Relaxed crystal structures

Ca5Te3O14 (Cmce), relaxed in r2SCAN:
{"group": "Cmce", "cell": {"a": 10.443, "b": 10.397, "c": 10.478}, "sites": [["Ca", "4a", 0, 0, 0], ["Ca", "8e", 0.25, 0.0178, 0.25], ["Ca", "8f", 0, 0.2456, 0.7739], ["Te", "4b", 0.5, 0, 0], ["Te", "8c", 0.25, 0.25, 0], ["O", "8f", 0, 0.0553, 0.6695], ["O", "16g", 0.1272, 0.1206, 0.4367], ["O", "16g", 0.143, 0.1799, 0.1295], ["O", "16g", 0.1651, 0.1316, 0.8879]]}

CaO2 (C2/c), relaxed in r2SCAN:
{"group": "C2/c", "cell": {"a": 7.084, "b": 3.557, "c": 6.691, "beta": 118.86}, "sites": [["Ca", "4e", 0, 0.3423, 0.25], ["O", "8f", 0.1662, 0.1567, 0.0197]]}

CaO2 (Pna21), relaxed in r2SCAN:
{"group": "Pna2_1", "cell": {"a": 7.036, "b": 3.582, "c": 5.905}, "sites": [["Ca", "4a", 0.3734, 0.6533, 0.006], ["O", "4a", 0.1651, 0.1592, 0.1005], ["O", "4a", 0.0807, 0.3493, 0.8992]]}

Ca3TeO6 (P21/c), relaxed in r2SCAN:
{"group": "P2_1/n", "cell": {"a": 5.566, "b": 5.811, "c": 8.024, "beta": 90.29}, "sites": [["Te", "2a", 0, 0, 0], ["Ca", "2d", 0, 0, 0.5], ["Ca", "4e", 0.5162, 0.945, 0.245], ["O", "4e", 0.1133, 0.0542, 0.2248], ["O", "4e", 0.7185, 0.1784, 0.0496], ["O", "4e", 0.17, 0.2742, 0.93]]}

Ca3TeO6 (R-3), relaxed in r2SCAN:
{"group": "R-3", "cell": {"a": 9.391, "c": 11.05}, "sites": [["Te", "3a", 0, 0, 0], ["Te", "3b", 0, 0, 0.5], ["Ca", "18f", 0.0389, 0.2685, 0.2085], ["O", "18f", 0.0287, 0.1862, 0.4046], ["O", "18f", 0.1768, 0.1506, 0.1044]]}

CaO2 (P21/c), relaxed in r2SCAN:
{"group": "P2_1/c", "cell": {"a": 5.927, "b": 3.591, "c": 7.038, "beta": 92.85}, "sites": [["Ca", "4e", 0.2486, 0.8493, 0.123], ["O", "4e", 0.1463, 0.3422, 0.9055], ["O", "4e", 0.346, 0.1446, 0.8334]]}

CaO2 (Pa-3), relaxed in r2SCAN:
{"group": "Pa-3", "cell": {"a": 5.412}, "sites": [["Ca", "4a", 0, 0, 0], ["O", "8c", 0.4205, 0.4205, 0.4205]]}
